Relaxed structures from a DFT study of interstitial Cl in amorphous In-Ga-Zn oxide (In:Ga:Zn = 2:2:1)

They can include metastable forms and reference structures, such as a clean host or a free molecule. Learned potentials proposed many of the starting structures, and made any amorphous part.

A periodic cell (ClGa28In28O98Zn14, charge -1), relaxed in r2SCAN:
169
Lattice="12.855 0 0 0 12.855 0 0 0 12.855" pbc="T T T"
O 5.446 3.699 0.131
Ga 12.436 6.502 0.16
Zn 7.889 9.57 0.242
O 10.915 7.545 0.348
O 1.166 7.335 0.41
O 8.426 2.209 0.588
Ga 0.372 3.677 0.746
O 9.552 4.771 0.727
O 8.144 11.54 0.732
In 7.424 4.652 0.848
O 11.542 2.76 0.945
O 3.599 1.243 0.99
O 3.296 9.034 1.061
O 5.856 9.824 1.057
In 6.054 11.846 1.201
O 1.024 10.295 1.334
O 12.722 0.301 1.394
O 11.041 10.698 1.404
Ga 1.826 0.8 1.499
In 5.343 2.162 1.557
O 12.701 5.253 1.683
Ga 1.424 8.544 1.816
O 3.435 4.991 1.855
O 1.439 2.683 1.955
O 8.512 8.9 1.975
Ga 12.723 11.431 2.115
Zn 10.806 4.87 2.167
In 10.652 8.46 2.213
Ga 11.505 1.365 2.282
O 7.419 6.135 2.279
O 6.595 0.681 2.404
Ga 4.425 9.622 2.448
O 9.867 0.545 2.522
O 6.87 3.466 2.555
In 9.31 11.325 2.583
Ga 7.14 7.904 2.736
In 8.361 1.951 2.782
O 4.73 11.475 2.873
Ga 2.792 3.533 2.956
Zn 4.148 6.46 2.997
O 5.312 8.059 2.972
O 12.659 8.509 2.985
O 1.916 12.823 3.137
Zn 1.003 5.88 3.182
O 2.225 7.4 3.193
O 10.425 6.55 3.282
O 9.674 3.653 3.402
O 4.312 2.614 3.461
O 12.263 11.762 3.848
In 8.608 5.516 3.926
O 10.168 9.78 3.857
O 3.069 9.881 3.878
O 7.756 11.396 3.941
O 11.949 1.888 3.993
Ga 3.009 11.739 4.141
O 2.321 4.764 4.261
In 6.06 12.706 4.267
In 5.977 3.629 4.46
O 12.633 5.133 4.547
O 7.757 7.53 4.53
O 5.154 5.669 4.551
Ga 2.246 8.483 4.743
In 12.103 9.908 4.747
O 7.28 1.74 4.763
In 0.509 0.561 4.922
Ga 11.395 6.418 4.931
O 1.736 2.329 5.033
In 10.897 3.277 5.149
Zn 9.245 8.581 5.121
O 4.18 12.8 5.212
Zn 3.537 1.81 5.537
O 7.443 4.798 5.548
O 1.675 11.774 5.546
Ga 1.056 3.996 5.612
O 10.116 5.282 5.664
O 11.198 8.059 5.694
O 3.435 7.559 5.783
O 0.865 9.021 5.84
Ga 8.162 11.367 5.751
In 3.668 5.396 5.972
O 9.366 12.791 6.012
In 6.476 6.747 6.142
O 4.927 3.089 6.199
O 6.523 12.004 6.233
Ga 8.282 1.444 6.279
O 8.726 9.822 6.497
O 9.394 2.905 6.581
O 12.382 3.511 6.664
O 11.555 10.71 6.739
Zn 4.722 11.762 6.94
O 12.676 0.626 7.025
O 2.082 4.726 6.981
Ga 8.754 4.84 7.022
O 0.028 6.511 7.338
O 8.252 6.736 7.269
Ga 12.398 8.235 7.31
O 5.762 8.392 7.3
Ga 3.908 8.478 7.316
In 1.375 10.887 7.34
O 3.468 10.244 7.437
In 10.845 12.678 7.513
O 5.129 5.44 7.564
Cl 2.79 1.028 7.677
Ga 5.825 3.703 7.713
Ga 10.131 9.895 7.664
Zn 11.753 5.07 7.801
O 7.776 1.156 7.993
O 7.557 3.993 8.286
Zn 1.641 6.12 8.331
O 10.717 8.302 8.326
In 12.826 2.301 8.428
O 9.943 5.264 8.509
O 0.478 9.351 8.459
O 3.162 7.375 8.551
Ga 9.321 7.127 8.713
O 10.661 1.487 8.805
O 5.035 11.998 8.827
O 9.909 11.247 8.891
O 5.391 2.51 9.103
In 8.903 2.581 9.12
Ga 6.417 8.466 9.063
O 8.164 8.992 9.228
O 1.617 3.404 9.309
O 1.817 11.471 9.346
In 6.474 0.395 9.37
O 12.14 4.159 9.47
In 3.374 2.567 9.609
O 6.415 6.733 9.68
In 4.398 6.279 9.761
In 3.729 10.732 9.848
O 5.043 9.131 10.127
Ga 8.666 10.553 10.095
O 1.694 6.025 10.282
Ga 0.472 9.7 10.283
O 0.062 1.491 10.416
Zn 10.64 4.973 10.518
O 7.486 1.816 10.644
O 4.248 4.345 10.631
Ga 0.75 4.472 10.636
O 9.591 6.853 10.599
O 7.56 11.865 10.642
Zn 11.083 1.373 10.749
O 3.271 0.906 10.779
In 1.262 12.809 10.838
O 10.019 3.115 10.999
In 6.197 3.455 10.969
O 12.329 8.304 10.981
O 2.149 9.411 11.096
O 12.612 11.245 11.07
Zn 7.624 6.696 11.211
Ga 10.602 8.172 11.445
Zn 2.01 7.507 11.477
O 7.536 4.842 11.641
O 9.64 9.806 11.581
O 10.136 0.256 11.934
O 12.149 5.103 11.886
O 3.973 6.858 11.856
O 4.157 11.178 11.952
In 8.06 0.443 12.225
O 6.99 8.161 12.205
Ga 3.926 0.186 12.319
O 1.648 3.929 12.281
In 4.959 8.763 12.278
In 10.999 11.314 12.289
O 5.837 0.546 12.642
In 3.576 4.868 12.639
Ga 9.907 3.148 12.829
Zn 2.391 10.522 12.799
O 1.992 12.527 12.786

A periodic cell (ClGa28In28O98Zn14, charge -1), relaxed in HSE06:
169
Lattice="12.855 0 0 0 12.855 0 0 0 12.855" pbc="T T T"
O 5.423 3.671 0.142
Ga 12.421 6.499 0.159
O 10.908 7.551 0.347
Zn 7.851 9.56 0.275
O 1.136 7.35 0.417
O 8.442 2.176 0.592
O 9.543 4.741 0.728
O 8.142 11.54 0.75
Ga 0.383 3.67 0.757
O 11.553 2.754 0.945
In 7.426 4.637 0.864
O 3.623 1.185 1.02
O 5.833 9.854 1.024
O 3.293 9.045 1.058
In 6.065 11.857 1.228
O 1.03 10.309 1.35
O 12.736 0.308 1.428
O 11.039 10.723 1.387
Ga 1.838 0.785 1.515
In 5.341 2.149 1.565
O 12.696 5.245 1.673
O 3.426 5.009 1.843
Ga 1.409 8.556 1.816
O 1.472 2.683 1.941
O 8.501 8.862 1.981
Ga 12.711 11.431 2.117
Zn 10.798 4.863 2.165
In 10.64 8.456 2.211
Ga 11.516 1.372 2.297
O 7.43 6.103 2.3
O 6.592 0.688 2.416
Ga 4.428 9.628 2.438
O 9.879 0.559 2.544
O 6.877 3.45 2.552
In 9.325 11.349 2.575
In 8.362 1.947 2.786
Ga 7.143 7.867 2.753
Ga 2.809 3.55 2.944
O 5.319 8.061 2.94
O 4.762 11.463 2.89
Zn 4.145 6.469 2.998
O 12.636 8.529 2.973
Zn 1.005 5.881 3.178
O 2.207 7.42 3.194
O 1.934 12.835 3.163
O 10.42 6.546 3.282
O 4.325 2.64 3.444
O 9.683 3.648 3.411
O 10.166 9.788 3.832
In 8.622 5.502 3.94
O 3.08 9.893 3.883
O 7.784 11.425 3.934
O 12.291 11.752 3.857
O 11.961 1.892 4.005
Ga 3.015 11.745 4.161
O 2.324 4.761 4.252
In 6.07 12.704 4.272
In 5.983 3.632 4.455
O 5.152 5.663 4.548
O 7.757 7.51 4.542
O 12.648 5.157 4.556
Ga 2.245 8.5 4.74
In 12.088 9.909 4.744
O 7.294 1.734 4.758
In 0.521 0.566 4.936
Ga 11.391 6.419 4.925
O 1.742 2.329 5.057
Zn 9.239 8.593 5.1
In 10.905 3.271 5.156
O 4.195 12.805 5.212
O 7.453 4.789 5.541
Zn 3.546 1.812 5.555
Ga 1.067 4 5.609
O 1.694 11.795 5.578
O 10.126 5.276 5.663
O 11.198 8.06 5.681
Ga 8.169 11.375 5.743
O 3.423 7.565 5.778
O 0.86 9.039 5.829
In 3.674 5.413 5.966
O 9.358 12.794 6.042
O 4.965 3.066 6.193
In 6.494 6.72 6.161
O 6.527 11.988 6.216
Ga 8.283 1.45 6.281
O 8.716 9.824 6.478
O 9.399 2.904 6.564
O 12.392 3.52 6.658
O 11.523 10.707 6.722
Zn 4.738 11.764 6.945
O 12.649 0.656 7.014
O 2.093 4.745 6.965
Ga 8.77 4.826 7.025
O 8.255 6.71 7.285
Ga 12.387 8.255 7.301
O 5.776 8.373 7.296
Ga 3.931 8.463 7.307
In 1.421 10.866 7.345
O 0.026 6.538 7.358
O 3.492 10.227 7.436
O 5.157 5.435 7.519
In 10.851 12.672 7.513
Cl 2.797 1.038 7.693
Ga 5.842 3.702 7.707
Ga 10.11 9.898 7.652
Zn 11.773 5.071 7.798
O 7.73 1.182 7.982
O 7.577 3.983 8.282
Zn 1.648 6.138 8.322
O 10.704 8.309 8.306
In 12.828 2.304 8.421
O 0.46 9.379 8.449
O 9.965 5.27 8.507
O 3.195 7.353 8.538
Ga 9.339 7.114 8.706
O 10.622 1.479 8.794
O 5.036 12.013 8.835
O 9.902 11.245 8.878
O 5.386 2.547 9.117
In 8.876 2.557 9.132
Ga 6.41 8.463 9.065
O 8.144 9.009 9.226
O 1.618 3.393 9.319
O 1.849 11.48 9.337
In 6.477 0.394 9.375
O 12.152 4.143 9.464
In 3.375 2.575 9.613
O 6.385 6.735 9.686
In 4.383 6.291 9.801
In 3.74 10.737 9.846
O 5.036 9.133 10.129
Ga 8.667 10.556 10.089
O 1.7 6.031 10.277
Ga 0.456 9.693 10.281
O 0.048 1.435 10.362
Zn 10.646 4.953 10.503
O 4.243 4.357 10.648
Ga 0.753 4.484 10.629
O 9.57 6.862 10.591
O 7.573 11.879 10.63
Zn 11.072 1.357 10.725
O 7.462 1.814 10.652
O 3.266 0.938 10.803
In 1.277 12.803 10.827
O 10.008 3.104 11.001
In 6.178 3.449 10.992
O 12.3 8.311 10.967
O 2.125 9.405 11.088
O 12.621 11.242 11.071
Zn 7.607 6.697 11.209
Ga 10.583 8.17 11.444
Zn 1.994 7.508 11.492
O 9.643 9.813 11.568
O 7.484 4.848 11.675
O 10.131 0.238 11.922
O 12.144 5.128 11.86
O 3.958 6.86 11.873
O 4.124 11.185 11.924
In 8.059 0.429 12.224
O 6.963 8.156 12.213
Ga 3.925 0.178 12.319
O 1.637 3.95 12.285
In 4.948 8.764 12.276
In 11 11.305 12.269
O 5.843 0.516 12.648
In 3.572 4.865 12.642
Ga 9.91 3.125 12.831
Zn 2.373 10.525 12.787
O 1.978 12.541 12.779

A periodic cell (Ga28In28O98Zn14), relaxed in r2SCAN:
168
Lattice="12.855 0 0 0 12.855 0 0 0 12.855" pbc="T T T"
O 5.43 3.799 0.106
Ga 12.404 6.591 0.138
O 10.813 7.536 0.334
Zn 7.835 9.688 0.276
O 1.126 7.417 0.397
O 9.699 4.646 0.479
O 8.404 2.248 0.611
O 8.129 11.643 0.736
In 7.526 4.558 0.811
Ga 0.47 3.582 0.868
O 3.621 1.121 1.033
O 11.637 2.657 0.963
O 3.32 9.085 1.045
O 5.816 9.972 1.083
O 1.068 10.326 1.335
In 6.048 11.967 1.318
O 12.733 0.174 1.436
O 10.967 10.708 1.364
Ga 1.829 0.664 1.496
In 5.276 2.247 1.533
O 12.726 5.225 1.575
O 3.196 5.29 1.791
Ga 1.397 8.577 1.846
O 1.466 2.55 2.037
O 8.467 8.942 1.966
Zn 10.818 4.885 2.059
Ga 12.635 11.276 2.134
O 7.58 6.14 2.152
In 10.583 8.47 2.208
Ga 11.547 1.274 2.316
O 9.863 0.561 2.527
O 6.542 0.79 2.455
Ga 4.428 9.658 2.475
O 6.88 3.515 2.571
In 9.262 11.346 2.592
Ga 7.162 7.861 2.717
In 8.341 1.959 2.823
Zn 1.372 5.657 2.918
Zn 4.198 6.468 2.941
O 5.343 8.066 2.921
O 12.573 8.712 2.934
O 4.734 11.534 3.024
O 2.016 0.089 3.237
O 10.463 6.517 3.203
O 2.134 7.451 3.214
O 9.726 3.646 3.287
O 4.362 2.575 3.419
Ga 2.58 2.891 3.526
In 8.622 5.466 3.886
O 10.084 9.797 3.864
O 3.068 9.903 3.89
O 7.685 11.498 3.908
O 12.273 11.712 3.871
O 12.023 1.846 3.993
Ga 3.088 11.782 4.21
O 2.382 4.601 4.297
In 6.004 0.006 4.363
In 5.907 3.598 4.487
O 12.718 5.108 4.479
O 5.155 5.664 4.537
O 7.777 7.449 4.507
Ga 2.193 8.518 4.745
O 7.302 1.77 4.812
Ga 11.453 6.366 4.848
In 11.998 9.878 4.798
In 0.507 0.45 4.903
O 1.786 2.268 5.14
In 10.957 3.28 5.069
Zn 9.251 8.519 5.132
O 4.15 0.055 5.416
O 7.449 4.746 5.516
O 10.135 5.243 5.569
O 1.773 11.789 5.594
Ga 1.047 4.094 5.671
O 11.167 7.976 5.651
Ga 8.139 11.339 5.692
O 3.399 7.574 5.757
O 0.826 9.065 5.865
In 3.663 5.43 5.964
O 9.385 12.726 5.995
In 6.543 6.687 6.169
Ga 8.342 1.399 6.298
Zn 3.362 1.692 6.304
O 4.887 3.028 6.272
O 6.561 12.059 6.274
O 8.563 9.749 6.439
O 9.46 2.866 6.497
O 12.411 3.427 6.627
O 11.337 10.467 6.805
Ga 8.819 4.719 6.939
O 12.711 0.333 6.983
O 2.074 4.821 7.04
Zn 4.787 11.72 6.955
O 8.34 6.603 7.312
Ga 12.258 8.301 7.339
O 5.793 8.361 7.252
Ga 3.942 8.474 7.269
In 1.385 10.854 7.337
O 5.151 5.455 7.535
O 12.761 6.553 7.457
O 3.524 10.244 7.452
In 10.824 12.522 7.531
Ga 5.854 3.723 7.701
Ga 9.794 9.762 7.795
O 2.316 1.935 7.947
O 7.918 1.157 8.041
Zn 11.905 4.907 7.965
In 0.179 2.059 8.22
O 7.598 3.956 8.236
Zn 1.574 6.272 8.346
O 10.614 8.222 8.375
O 10.059 4.982 8.526
O 3.152 7.421 8.523
O 0.434 9.379 8.487
O 10.774 1.46 8.729
Ga 9.492 6.796 8.719
O 4.896 12.273 8.797
O 9.857 11.233 8.934
Ga 6.424 8.513 9.02
O 5.367 2.566 9.112
In 9.036 2.645 9.124
O 0.246 3.991 9.201
O 8.101 9.211 9.153
O 1.885 11.608 9.245
In 6.478 0.518 9.327
In 3.301 2.628 9.551
O 6.374 6.777 9.654
In 4.353 6.333 9.754
In 3.743 10.795 9.764
O 5.045 9.205 10.065
Ga 8.579 10.66 10.157
O 0.222 1.567 10.312
O 1.766 6.089 10.331
Ga 0.38 9.73 10.3
Zn 11.233 1.388 10.637
O 7.517 1.933 10.639
O 4.105 4.354 10.599
O 9.459 6.899 10.627
O 7.488 11.987 10.656
O 3.24 1.061 10.829
Ga 0.63 4.72 10.797
In 1.303 12.819 10.801
In 6.162 3.519 10.942
O 10.162 3.138 10.992
O 12.234 8.384 11.031
O 12.554 11.339 11.007
O 2.084 9.492 11.062
Zn 7.456 6.797 11.246
Zn 10.052 5.117 11.335
Ga 10.504 8.253 11.448
Zn 2.064 7.61 11.514
O 7.581 4.903 11.593
O 9.587 9.91 11.61
O 12.004 5.39 11.673
O 4.008 6.95 11.819
O 4.152 11.214 11.864
O 10.181 0.472 11.974
In 8.01 0.512 12.208
O 6.944 8.331 12.162
Ga 3.956 0.212 12.284
O 1.553 3.962 12.276
In 4.928 8.928 12.256
In 10.97 11.444 12.284
O 5.84 0.612 12.657
In 3.534 4.99 12.662
O 1.99 12.513 12.74
Ga 10.031 2.837 12.828
Zn 2.388 10.539 12.771
